Relaxed surfaces of Sn15La6Ni8SbBa2 (Pmm2)

Miller indices refer to the conventional cell with roughly a = 4.6 Å, b = 4.6 Å, c = 36.8 Å. A slab's termination, or an adsorbate's site, needn't be the most stable one. Unless it was free, the lattice is the bulk crystal's, which may come from another functional.

A (001) slab (4 Ba, 12 La, 16 Ni, 2 Sb and 30 Sn atoms), relaxed in r2SCAN with the first 31 atoms held:
64
Lattice="4.5874 0 0 0 9.1585 0 0 0 52.6157" pbc="T T F"
Sn 0 0 6.799
Sb 0 2.221 8.548
Sb 0 6.938 8.548
Ba 2.294 4.579 9.379
Ba 2.294 0 9.729
Ni 0 2.29 11.109
Ni 0 6.869 11.109
Sn 0 0 12.366
Sn 2.294 2.29 12.383
Sn 0 4.579 12.366
Sn 2.294 6.869 12.383
Ni 2.294 0 13.613
Ni 2.294 4.579 13.613
La 0 2.29 14.944
La 0 6.869 14.944
Sn 2.294 0 16.086
Sn 2.294 4.579 16.086
Sn 2.294 2.29 17.804
Sn 2.294 6.869 17.804
La 0 0 18.934
La 0 4.579 18.934
Ni 2.294 2.29 20.284
Ni 2.294 6.869 20.284
Sn 2.294 0 21.47
Sn 0 2.29 21.479
Sn 2.294 4.579 21.47
Sn 0 6.869 21.479
Ni 0 0 22.669
Ni 0 4.579 22.669
La 2.294 2.29 24.022
La 2.294 6.869 24.022
Sn 0 0 25.146
Sn 0 4.579 25.147
Sn 0 2.289 26.863
Sn 0 6.87 26.863
La 2.294 0 27.995
La 2.294 4.579 27.994
Ni 0 2.289 29.341
Ni 0 6.87 29.341
Sn 0 0 30.532
Sn 2.294 2.288 30.538
Sn 0 4.579 30.527
Sn 2.294 6.87 30.538
Ni 2.294 0 31.732
Ni 2.294 4.579 31.725
La 0 2.291 33.077
La 0 6.868 33.077
Sn 2.294 0 34.209
Sn 2.294 4.579 34.2
Sn 2.294 2.298 35.926
Sn 2.294 6.861 35.926
La 0 0 36.981
La 0 4.579 37.028
Ni 2.294 2.302 38.398
Ni 2.294 6.857 38.398
Sn 2.294 0 39.563
Sn 0 2.301 39.599
Sn 2.294 4.579 39.628
Sn 0 6.858 39.599
Ni 0 0 40.687
Ni 0 4.579 40.798
Ba 2.294 2.168 42.381
Ba 2.294 6.99 42.381
Sn 0 4.579 43.272

A (001) slab (4 Ba, 12 La, 16 Ni, 2 Sb and 30 Sn atoms), relaxed in r2SCAN with the first 33 atoms held:
64
Lattice="4.5874 0 0 0 9.1585 0 0 0 52.6157" pbc="T T F"
Sn 0 4.579 6.821
Ba 2.294 2.175 7.697
Ba 2.294 6.983 7.697
Ni 0 4.579 9.301
Ni 0 0 9.372
Sn 2.294 0 10.494
Sn 0 2.29 10.473
Sn 2.294 4.579 10.494
Sn 0 6.869 10.473
Ni 2.294 2.29 11.722
Ni 2.294 6.869 11.722
La 0 0 13.063
La 0 4.579 13.063
Sn 2.294 2.29 14.195
Sn 2.294 6.869 14.195
Sn 2.294 0 15.913
Sn 2.294 4.579 15.913
La 0 2.29 17.039
La 0 6.869 17.039
Ni 2.294 0 18.392
Ni 2.294 4.579 18.392
Sn 0 0 19.585
Sn 2.294 2.29 19.576
Sn 0 4.579 19.585
Sn 2.294 6.869 19.576
Ni 0 2.29 20.774
Ni 0 6.869 20.774
La 2.294 0 22.127
La 2.294 4.579 22.127
Sn 0 2.29 23.251
Sn 0 6.869 23.251
Sn 0 0 24.969
Sn 0 4.579 24.969
La 2.294 2.291 26.1
La 2.294 6.867 26.1
Ni 0 0 27.446
Ni 0 4.579 27.448
Sn 2.294 0 28.642
Sn 0 2.29 28.634
Sn 2.294 4.579 28.65
Sn 0 6.869 28.634
Ni 2.294 2.286 29.835
Ni 2.294 6.873 29.835
La 0 0 31.18
La 0 4.579 31.18
Sn 2.294 2.279 32.314
Sn 2.294 6.879 32.314
Sn 2.294 4.579 34.005
Sn 2.294 0 34.059
La 0 2.318 35.171
La 0 6.841 35.171
Ni 2.294 0 36.531
Ni 2.294 4.579 36.466
Sn 0 0 37.706
Sn 2.294 2.338 37.716
Sn 2.294 6.82 37.716
Sn 0 4.579 37.773
Ni 0 2.272 38.964
Ni 0 6.887 38.964
Ba 2.294 0 40.339
Ba 2.294 4.579 40.744
Sb 0 2.21 41.526
Sb 0 6.949 41.526
Sn 0 0 43.284

A (001) slab with H added as an adsorbate (8 Ba, 1 H, 24 La, 32 Ni, 4 Sb and 60 Sn atoms), relaxed in r2SCAN with the first 62 atoms held:
129
Lattice="-9.1748 0 0 -4.5874 -9.1585 0 0 0 52.6157" pbc="T T F"
Sn -4.587 0 6.799
Sn 0 0 6.799
Sb -9.175 -6.938 8.548
Sb -4.587 -6.938 8.548
Sb -9.175 -2.221 8.548
Sb -4.587 -2.221 8.548
Ba -6.881 -4.579 9.379
Ba -2.294 -4.579 9.379
Ba -6.881 0 9.729
Ba -2.294 0 9.729
Ni -9.175 -6.869 11.109
Ni -4.587 -6.869 11.109
Ni -9.175 -2.29 11.109
Ni -4.587 -2.29 11.109
Sn -11.468 -6.869 12.383
Sn -6.881 -6.869 12.383
Sn -9.175 -4.579 12.366
Sn -4.587 -4.579 12.366
Sn -6.881 -2.29 12.383
Sn -2.294 -2.29 12.383
Sn -4.587 0 12.366
Sn 0 0 12.366
Ni -6.881 -4.579 13.613
Ni -2.294 -4.579 13.613
Ni -6.881 0 13.613
Ni -2.294 0 13.613
La -9.175 -6.869 14.944
La -4.587 -6.869 14.944
La -9.175 -2.29 14.944
La -4.587 -2.29 14.944
Sn -6.881 -4.579 16.086
Sn -2.294 -4.579 16.086
Sn -6.881 0 16.086
Sn -2.294 0 16.086
Sn -11.468 -6.869 17.804
Sn -6.881 -6.869 17.804
Sn -6.881 -2.29 17.804
Sn -2.294 -2.29 17.804
La -9.175 -4.579 18.934
La -4.587 -4.579 18.934
La -4.587 0 18.934
La 0 0 18.934
Ni -11.468 -6.869 20.284
Ni -6.881 -6.869 20.284
Ni -6.881 -2.29 20.284
Ni -2.294 -2.29 20.284
Sn -9.175 -6.869 21.479
Sn -4.587 -6.869 21.479
Sn -6.881 -4.579 21.47
Sn -2.294 -4.579 21.47
Sn -9.175 -2.29 21.479
Sn -4.587 -2.29 21.479
Sn -6.881 0 21.47
Sn -2.294 0 21.47
Ni -9.175 -4.579 22.669
Ni -4.587 -4.579 22.669
Ni -4.587 0 22.669
Ni 0 0 22.669
La -11.468 -6.869 24.022
La -6.881 -6.869 24.022
La -6.881 -2.29 24.022
La -2.294 -2.29 24.022
Sn -9.175 -4.58 25.149
Sn -4.587 -4.579 25.149
Sn -4.587 0 25.148
Sn 0 0 25.148
Sn -9.175 -6.869 26.858
Sn -4.587 -6.869 26.858
Sn -9.175 -2.29 26.858
Sn -4.587 -2.289 26.858
La -6.881 -4.579 27.992
La -2.294 -4.579 27.992
La -6.882 0 27.988
La -2.293 0 27.988
Ni -9.175 -6.872 29.337
Ni -4.587 -6.87 29.337
Ni -9.175 -2.289 29.337
Ni -4.587 -2.287 29.337
Sn -11.469 -6.871 30.532
Sn -6.881 -6.871 30.532
Sn -9.175 -4.578 30.52
Sn -4.587 -4.58 30.52
Sn -6.881 -2.287 30.532
Sn -2.293 -2.287 30.532
Sn -4.587 0 30.525
Sn 0 0 30.522
Ni -6.881 -4.579 31.716
Ni -2.294 -4.579 31.716
Ni -6.882 0 31.73
Ni -2.293 0 31.73
La -9.175 -6.865 33.06
La -4.587 -6.873 33.07
La -9.175 -2.286 33.07
La -4.587 -2.294 33.06
Sn -6.881 -4.579 34.191
Sn -2.294 -4.579 34.191
Sn -6.875 0 34.206
Sn -2.3 0 34.206
Sn -11.464 -6.855 35.914
Sn -6.885 -6.855 35.914
Sn -6.877 -2.303 35.914
Sn -2.298 -2.303 35.914
La -9.175 -4.575 37.024
La -4.587 -4.584 37.024
La -4.587 0 36.988
La 0 0 37.007
Ni -11.456 -6.85 38.383
Ni -6.893 -6.85 38.383
Ni -6.869 -2.309 38.383
Ni -2.306 -2.309 38.383
Sn -6.892 0 39.529
Sn -2.283 0 39.529
Sn -4.587 -6.888 39.564
Sn -9.175 -6.848 39.617
Sn -6.881 -4.579 39.619
Sn -2.294 -4.579 39.619
Sn -9.175 -2.271 39.563
Sn -4.587 -2.31 39.617
Ni -4.587 0 40.668
Ni -9.175 -4.553 40.767
Ni -4.587 -4.606 40.767
Ni 0 0 40.817
Ba -11.543 -7.032 42.361
Ba -6.807 -7.032 42.361
Ba -6.956 -2.126 42.361
Ba -2.219 -2.126 42.361
H -9.175 -0.003 42.409
Sn -9.175 -4.668 43.222
Sn -4.587 -4.491 43.222

A (001) slab (8 Ba, 24 La, 32 Ni, 4 Sb and 60 Sn atoms), relaxed in r2SCAN with the first 62 atoms held:
128
Lattice="-9.1748 0 0 -4.5874 -9.1585 0 0 0 52.6157" pbc="T T F"
Sn -4.587 0 6.799
Sn 0 0 6.799
Sb -9.175 -6.938 8.548
Sb -4.587 -6.938 8.548
Sb -9.175 -2.221 8.548
Sb -4.587 -2.221 8.548
Ba -6.881 -4.579 9.379
Ba -2.294 -4.579 9.379
Ba -6.881 0 9.729
Ba -2.294 0 9.729
Ni -9.175 -6.869 11.109
Ni -4.587 -6.869 11.109
Ni -9.175 -2.29 11.109
Ni -4.587 -2.29 11.109
Sn -11.468 -6.869 12.383
Sn -6.881 -6.869 12.383
Sn -9.175 -4.579 12.366
Sn -4.587 -4.579 12.366
Sn -6.881 -2.29 12.383
Sn -2.294 -2.29 12.383
Sn -4.587 0 12.366
Sn 0 0 12.366
Ni -6.881 -4.579 13.613
Ni -2.294 -4.579 13.613
Ni -6.881 0 13.613
Ni -2.294 0 13.613
La -9.175 -6.869 14.944
La -4.587 -6.869 14.944
La -9.175 -2.29 14.944
La -4.587 -2.29 14.944
Sn -6.881 -4.579 16.086
Sn -2.294 -4.579 16.086
Sn -6.881 0 16.086
Sn -2.294 0 16.086
Sn -11.468 -6.869 17.804
Sn -6.881 -6.869 17.804
Sn -6.881 -2.29 17.804
Sn -2.294 -2.29 17.804
La -9.175 -4.579 18.934
La -4.587 -4.579 18.934
La -4.587 0 18.934
La 0 0 18.934
Ni -11.468 -6.869 20.284
Ni -6.881 -6.869 20.284
Ni -6.881 -2.29 20.284
Ni -2.294 -2.29 20.284
Sn -9.175 -6.869 21.479
Sn -4.587 -6.869 21.479
Sn -6.881 -4.579 21.47
Sn -2.294 -4.579 21.47
Sn -9.175 -2.29 21.479
Sn -4.587 -2.29 21.479
Sn -6.881 0 21.47
Sn -2.294 0 21.47
Ni -9.175 -4.579 22.669
Ni -4.587 -4.579 22.669
Ni -4.587 0 22.669
Ni 0 0 22.669
La -11.468 -6.869 24.022
La -6.881 -6.869 24.022
La -6.881 -2.29 24.022
La -2.294 -2.29 24.022
Sn -9.175 -4.579 25.148
Sn -4.587 -4.579 25.148
Sn -4.587 0 25.148
Sn 0 0 25.148
Sn -9.175 -6.869 26.858
Sn -4.587 -6.869 26.859
Sn -9.175 -2.289 26.859
Sn -4.587 -2.289 26.858
La -6.881 -4.579 27.992
La -2.294 -4.579 27.992
La -6.881 0 27.989
La -2.294 0 27.989
Ni -9.175 -6.869 29.337
Ni -4.587 -6.87 29.337
Ni -9.175 -2.289 29.337
Ni -4.587 -2.289 29.337
Sn -11.468 -6.87 30.532
Sn -6.881 -6.87 30.532
Sn -9.175 -4.579 30.522
Sn -4.587 -4.579 30.522
Sn -6.881 -2.289 30.532
Sn -2.294 -2.289 30.532
Sn -4.587 0 30.522
Sn 0 0 30.522
Ni -6.881 -4.579 31.717
Ni -2.294 -4.579 31.717
Ni -6.881 0 31.723
Ni -2.294 0 31.723
La -9.175 -6.867 33.069
La -4.587 -6.867 33.069
La -9.175 -2.292 33.069
La -4.587 -2.292 33.069
Sn -6.881 -4.579 34.193
Sn -2.294 -4.579 34.193
Sn -6.881 0 34.199
Sn -2.294 0 34.199
Sn -11.469 -6.861 35.913
Sn -6.881 -6.861 35.913
Sn -6.881 -2.297 35.913
Sn -2.293 -2.297 35.913
La -9.175 -4.58 37.018
La -4.587 -4.579 37.018
La -4.587 0 36.968
La 0 0 36.969
Ni -11.468 -6.859 38.384
Ni -6.881 -6.859 38.384
Ni -6.881 -2.3 38.384
Ni -2.294 -2.3 38.384
Sn -6.881 0 39.546
Sn -2.294 0 39.546
Sn -9.175 -6.862 39.587
Sn -4.587 -6.861 39.586
Sn -6.881 -4.579 39.612
Sn -2.294 -4.579 39.612
Sn -9.175 -2.297 39.586
Sn -4.587 -2.297 39.587
Ni -4.587 0 40.685
Ni 0 0 40.684
Ni -9.175 -4.579 40.779
Ni -4.587 -4.579 40.779
Ba -11.47 -6.992 42.37
Ba -6.88 -6.992 42.37
Ba -6.883 -2.166 42.37
Ba -2.292 -2.166 42.37
Sn -9.175 -4.582 43.246
Sn -4.587 -4.577 43.246

A (001) slab with CO added as an adsorbate (8 Ba, 1 C, 24 La, 32 Ni, 1 O, 4 Sb and 60 Sn atoms), relaxed in r2SCAN with the first 62 atoms held:
130
Lattice="-9.1748 0 0 -4.5874 -9.1585 0 0 0 52.6157" pbc="T T F"
Sn -4.587 0 6.799
Sn 0 0 6.799
Sb -9.175 -6.938 8.548
Sb -4.587 -6.938 8.548
Sb -9.175 -2.221 8.548
Sb -4.587 -2.221 8.548
Ba -6.881 -4.579 9.379
Ba -2.294 -4.579 9.379
Ba -6.881 0 9.729
Ba -2.294 0 9.729
Ni -9.175 -6.869 11.109
Ni -4.587 -6.869 11.109
Ni -9.175 -2.29 11.109
Ni -4.587 -2.29 11.109
Sn -11.468 -6.869 12.383
Sn -6.881 -6.869 12.383
Sn -9.175 -4.579 12.366
Sn -4.587 -4.579 12.366
Sn -6.881 -2.29 12.383
Sn -2.294 -2.29 12.383
Sn -4.587 0 12.366
Sn 0 0 12.366
Ni -6.881 -4.579 13.613
Ni -2.294 -4.579 13.613
Ni -6.881 0 13.613
Ni -2.294 0 13.613
La -9.175 -6.869 14.944
La -4.587 -6.869 14.944
La -9.175 -2.29 14.944
La -4.587 -2.29 14.944
Sn -6.881 -4.579 16.086
Sn -2.294 -4.579 16.086
Sn -6.881 0 16.086
Sn -2.294 0 16.086
Sn -11.468 -6.869 17.804
Sn -6.881 -6.869 17.804
Sn -6.881 -2.29 17.804
Sn -2.294 -2.29 17.804
La -9.175 -4.579 18.934
La -4.587 -4.579 18.934
La -4.587 0 18.934
La 0 0 18.934
Ni -11.468 -6.869 20.284
Ni -6.881 -6.869 20.284
Ni -6.881 -2.29 20.284
Ni -2.294 -2.29 20.284
Sn -9.175 -6.869 21.479
Sn -4.587 -6.869 21.479
Sn -6.881 -4.579 21.47
Sn -2.294 -4.579 21.47
Sn -9.175 -2.29 21.479
Sn -4.587 -2.29 21.479
Sn -6.881 0 21.47
Sn -2.294 0 21.47
Ni -9.175 -4.579 22.669
Ni -4.587 -4.579 22.669
Ni -4.587 0 22.669
Ni 0 0 22.669
La -11.468 -6.869 24.022
La -6.881 -6.869 24.022
La -6.881 -2.29 24.022
La -2.294 -2.29 24.022
Sn -9.175 -4.579 25.149
Sn -4.587 -4.579 25.149
Sn -4.587 0 25.148
Sn 0 0 25.148
Sn -9.175 -6.869 26.858
Sn -4.589 -6.869 26.859
Sn -9.176 -2.289 26.859
Sn -4.588 -2.289 26.858
La -6.882 -4.579 27.992
La -2.294 -4.579 27.992
La -6.883 0 27.989
La -2.294 0 27.989
Ni -9.175 -6.871 29.337
Ni -4.588 -6.871 29.337
Ni -9.175 -2.287 29.337
Ni -4.588 -2.287 29.337
Sn -11.469 -6.872 30.533
Sn -6.882 -6.871 30.533
Sn -9.175 -4.578 30.519
Sn -4.588 -4.58 30.519
Sn -6.881 -2.287 30.533
Sn -2.294 -2.287 30.533
Sn -4.589 0 30.525
Sn -0.002 0 30.527
Ni -6.882 -4.579 31.715
Ni -2.294 -4.579 31.715
Ni -6.883 0 31.732
Ni -2.297 0 31.732
La -9.175 -6.867 33.058
La -4.588 -6.871 33.069
La -9.176 -2.288 33.069
La -4.588 -2.291 33.058
Sn -11.468 -4.582 34.19
Sn -6.88 -4.576 34.19
Sn -6.881 0 34.21
Sn -2.291 0 34.21
Sn -11.469 -6.857 35.916
Sn -6.893 -6.854 35.913
Sn -6.881 -2.301 35.917
Sn -2.306 -2.304 35.913
La -9.176 -4.576 37.028
La -4.589 -4.582 37.028
La -4.592 0.001 37.002
La -0.008 -0.001 36.999
Ni -11.468 -6.863 38.391
Ni -6.886 -6.839 38.384
Ni -6.881 -2.297 38.391
Ni -2.299 -2.32 38.383
Sn -2.301 0 39.516
Sn -4.588 -6.884 39.568
Sn -9.176 -6.843 39.604
Sn -11.458 -4.587 39.627
Sn -6.87 -4.572 39.628
Sn -9.175 -2.274 39.568
Sn -4.588 -2.316 39.604
Sn -6.914 0 39.558
Ni -4.598 -0.001 40.654
Ni -4.573 -4.613 40.778
Ni -9.161 -4.546 40.776
Ni -0.035 0 40.895
Ba -11.446 -7.013 42.418
Ba -6.865 -7.003 42.375
Ba -2.278 -2.158 42.375
Ba -6.858 -2.141 42.419
C -13.572 -9.158 42.581
Sn -9.149 -4.59 43.242
Sn -4.567 -4.567 43.243
O -13.066 -9.156 43.683

A (001) slab with CO added as an adsorbate (8 Ba, 1 C, 24 La, 32 Ni, 1 O, 4 Sb and 60 Sn atoms), relaxed in r2SCAN with the first 62 atoms held:
130
Lattice="-9.1748 0 0 -4.5874 -9.1585 0 0 0 52.6157" pbc="T T F"
Sn -4.587 0 6.799
Sn 0 0 6.799
Sb -9.175 -6.938 8.548
Sb -4.587 -6.938 8.548
Sb -9.175 -2.221 8.548
Sb -4.587 -2.221 8.548
Ba -6.881 -4.579 9.379
Ba -2.294 -4.579 9.379
Ba -6.881 0 9.729
Ba -2.294 0 9.729
Ni -9.175 -6.869 11.109
Ni -4.587 -6.869 11.109
Ni -9.175 -2.29 11.109
Ni -4.587 -2.29 11.109
Sn -11.468 -6.869 12.383
Sn -6.881 -6.869 12.383
Sn -9.175 -4.579 12.366
Sn -4.587 -4.579 12.366
Sn -6.881 -2.29 12.383
Sn -2.294 -2.29 12.383
Sn -4.587 0 12.366
Sn 0 0 12.366
Ni -6.881 -4.579 13.613
Ni -2.294 -4.579 13.613
Ni -6.881 0 13.613
Ni -2.294 0 13.613
La -9.175 -6.869 14.944
La -4.587 -6.869 14.944
La -9.175 -2.29 14.944
La -4.587 -2.29 14.944
Sn -6.881 -4.579 16.086
Sn -2.294 -4.579 16.086
Sn -6.881 0 16.086
Sn -2.294 0 16.086
Sn -11.468 -6.869 17.804
Sn -6.881 -6.869 17.804
Sn -6.881 -2.29 17.804
Sn -2.294 -2.29 17.804
La -9.175 -4.579 18.934
La -4.587 -4.579 18.934
La -4.587 0 18.934
La 0 0 18.934
Ni -11.468 -6.869 20.284
Ni -6.881 -6.869 20.284
Ni -6.881 -2.29 20.284
Ni -2.294 -2.29 20.284
Sn -9.175 -6.869 21.479
Sn -4.587 -6.869 21.479
Sn -6.881 -4.579 21.47
Sn -2.294 -4.579 21.47
Sn -9.175 -2.29 21.479
Sn -4.587 -2.29 21.479
Sn -6.881 0 21.47
Sn -2.294 0 21.47
Ni -9.175 -4.579 22.669
Ni -4.587 -4.579 22.669
Ni -4.587 0 22.669
Ni 0 0 22.669
La -11.468 -6.869 24.022
La -6.881 -6.869 24.022
La -6.881 -2.29 24.022
La -2.294 -2.29 24.022
Sn -9.176 -4.58 25.149
Sn -4.586 -4.58 25.149
Sn -4.587 0 25.148
Sn 0 0 25.148
Sn -9.175 -6.87 26.858
Sn -4.587 -6.87 26.859
Sn -9.176 -2.29 26.859
Sn -4.587 -2.29 26.858
La -6.881 -4.58 27.992
La -2.294 -4.58 27.996
La -6.882 -0.001 27.991
La -2.293 0 27.99
Ni -9.173 -6.873 29.337
Ni -4.587 -6.873 29.337
Ni -9.173 -2.289 29.337
Ni -4.588 -2.288 29.337
Sn -11.467 -6.876 30.535
Sn -6.881 -6.871 30.533
Sn -9.172 -4.58 30.517
Sn -4.589 -4.581 30.517
Sn -6.88 -2.29 30.533
Sn -2.294 -2.285 30.535
Sn -4.588 -0.001 30.526
Sn -0.001 -0.002 30.526
Ni -6.882 -9.156 31.729
Ni -11.468 -4.581 31.702
Ni -6.881 -4.58 31.719
Ni -6.882 -0.005 31.73
La -9.171 -6.87 33.066
La -4.59 -6.873 33.068
La -9.172 -2.288 33.068
La -4.589 -2.292 33.066
Sn -6.879 -9.148 34.208
Sn -11.467 -4.585 34.176
Sn -6.879 -4.58 34.196
Sn -6.878 -0.012 34.208
Sn -11.46 -6.862 35.891
Sn -6.892 -6.849 35.943
Sn -6.876 -2.311 35.941
Sn -2.308 -2.303 35.883
La -9.188 -4.575 37.026
La -4.575 -4.585 37.027
La -4.587 -0.003 36.99
La -0.004 -0.002 36.992
Ni -2.271 -2.328 38.343
Ni -11.507 -6.856 38.358
Ni -6.913 -6.811 38.434
Ni -6.853 -2.335 38.435
Sn -11.501 -9.124 39.517
Sn -2.283 -0.044 39.486
Sn -4.615 -6.884 39.593
Sn -9.214 -6.848 39.614
Sn -11.46 -4.585 39.578
Sn -9.151 -2.28 39.588
Sn -4.554 -2.316 39.619
Sn -6.87 -4.574 39.747
Ni -4.586 0.001 40.652
Ni -9.185 -4.554 40.791
Ni -4.554 -4.61 40.801
Ni -0.02 -0.004 40.884
Ba -2.209 -2.419 42.333
Ba -7.026 -7.427 42.409
Ba -11.533 -6.74 42.374
Ba -6.686 -1.664 42.468
C -13.583 -9.037 42.568
Sn -5.31 -4.628 43.195
Sn -8.424 -4.465 43.186
O -13.122 -8.821 43.675

A (001) slab with CO added as an adsorbate (8 Ba, 1 C, 24 La, 32 Ni, 1 O, 4 Sb and 60 Sn atoms), relaxed in r2SCAN with the first 62 atoms held:
130
Lattice="-9.1748 0 0 -4.5874 -9.1585 0 0 0 52.6157" pbc="T T F"
Sn -4.587 0 6.799
Sn 0 0 6.799
Sb -9.175 -6.938 8.548
Sb -4.587 -6.938 8.548
Sb -9.175 -2.221 8.548
Sb -4.587 -2.221 8.548
Ba -6.881 -4.579 9.379
Ba -2.294 -4.579 9.379
Ba -6.881 0 9.729
Ba -2.294 0 9.729
Ni -9.175 -6.869 11.109
Ni -4.587 -6.869 11.109
Ni -9.175 -2.29 11.109
Ni -4.587 -2.29 11.109
Sn -11.468 -6.869 12.383
Sn -6.881 -6.869 12.383
Sn -9.175 -4.579 12.366
Sn -4.587 -4.579 12.366
Sn -6.881 -2.29 12.383
Sn -2.294 -2.29 12.383
Sn -4.587 0 12.366
Sn 0 0 12.366
Ni -6.881 -4.579 13.613
Ni -2.294 -4.579 13.613
Ni -6.881 0 13.613
Ni -2.294 0 13.613
La -9.175 -6.869 14.944
La -4.587 -6.869 14.944
La -9.175 -2.29 14.944
La -4.587 -2.29 14.944
Sn -6.881 -4.579 16.086
Sn -2.294 -4.579 16.086
Sn -6.881 0 16.086
Sn -2.294 0 16.086
Sn -11.468 -6.869 17.804
Sn -6.881 -6.869 17.804
Sn -6.881 -2.29 17.804
Sn -2.294 -2.29 17.804
La -9.175 -4.579 18.934
La -4.587 -4.579 18.934
La -4.587 0 18.934
La 0 0 18.934
Ni -11.468 -6.869 20.284
Ni -6.881 -6.869 20.284
Ni -6.881 -2.29 20.284
Ni -2.294 -2.29 20.284
Sn -9.175 -6.869 21.479
Sn -4.587 -6.869 21.479
Sn -6.881 -4.579 21.47
Sn -2.294 -4.579 21.47
Sn -9.175 -2.29 21.479
Sn -4.587 -2.29 21.479
Sn -6.881 0 21.47
Sn -2.294 0 21.47
Ni -9.175 -4.579 22.669
Ni -4.587 -4.579 22.669
Ni -4.587 0 22.669
Ni 0 0 22.669
La -11.468 -6.869 24.022
La -6.881 -6.869 24.022
La -6.881 -2.29 24.022
La -2.294 -2.29 24.022
Sn -9.175 -4.579 25.149
Sn -4.587 -4.58 25.149
Sn -4.587 0 25.148
Sn 0 0 25.148
Sn -9.175 -6.869 26.859
Sn -4.587 -6.87 26.858
Sn -9.175 -2.289 26.858
Sn -4.587 -2.29 26.858
La -6.881 -4.58 27.992
La -2.294 -4.58 27.992
La -6.88 0 27.989
La -2.295 0 27.989
Ni -9.175 -6.872 29.337
Ni -4.587 -6.872 29.337
Ni -9.175 -2.288 29.337
Ni -4.587 -2.289 29.337
Sn -11.468 -6.873 30.533
Sn -6.881 -6.873 30.533
Sn -9.175 -4.581 30.519
Sn -4.587 -4.578 30.519
Sn -6.881 -2.288 30.534
Sn -2.294 -2.288 30.534
Sn -4.587 -0.001 30.526
Sn 0 -0.001 30.526
Ni -6.881 -4.58 31.716
Ni -2.294 -4.58 31.716
Ni -6.881 -0.001 31.732
Ni -2.294 -0.001 31.732
La -9.175 -6.873 33.069
La -4.587 -6.866 33.057
La -9.175 -2.293 33.058
La -4.587 -2.288 33.074
Sn -11.467 -4.582 34.191
Sn -6.883 -4.582 34.191
Sn -6.882 -0.001 34.21
Sn -2.292 -0.001 34.21
Sn -11.474 -6.858 35.915
Sn -6.875 -6.858 35.915
Sn -6.887 -2.304 35.914
Sn -2.288 -2.304 35.914
La -9.175 -4.582 37.03
La -4.587 -4.582 37.027
La -9.175 -0.002 37.005
La -4.587 -0.002 37.007
Ni -11.475 -6.845 38.388
Ni -6.875 -6.845 38.388
Ni -6.894 -2.304 38.386
Ni -2.281 -2.304 38.386
Sn -11.458 -9.15 39.535
Sn -6.892 -9.15 39.535
Sn -4.587 -2.288 39.549
Sn -9.175 -6.886 39.563
Sn -4.587 -6.837 39.618
Sn -6.882 -4.574 39.627
Sn -2.293 -4.574 39.627
Sn -9.175 -2.324 39.618
Ni -4.587 -9.157 40.653
Ni -9.175 -4.623 40.793
Ni -4.587 -4.542 40.785
Ni -4.587 -0.002 40.868
Ba -11.444 -6.964 42.408
Ba -6.906 -6.964 42.408
Ba -6.859 -2.116 42.386
Ba -2.315 -2.116 42.386
C -9.175 -9.001 42.559
Sn -9.175 -4.456 43.249
Sn -4.587 -4.55 43.257
O -9.175 -8.619 43.709
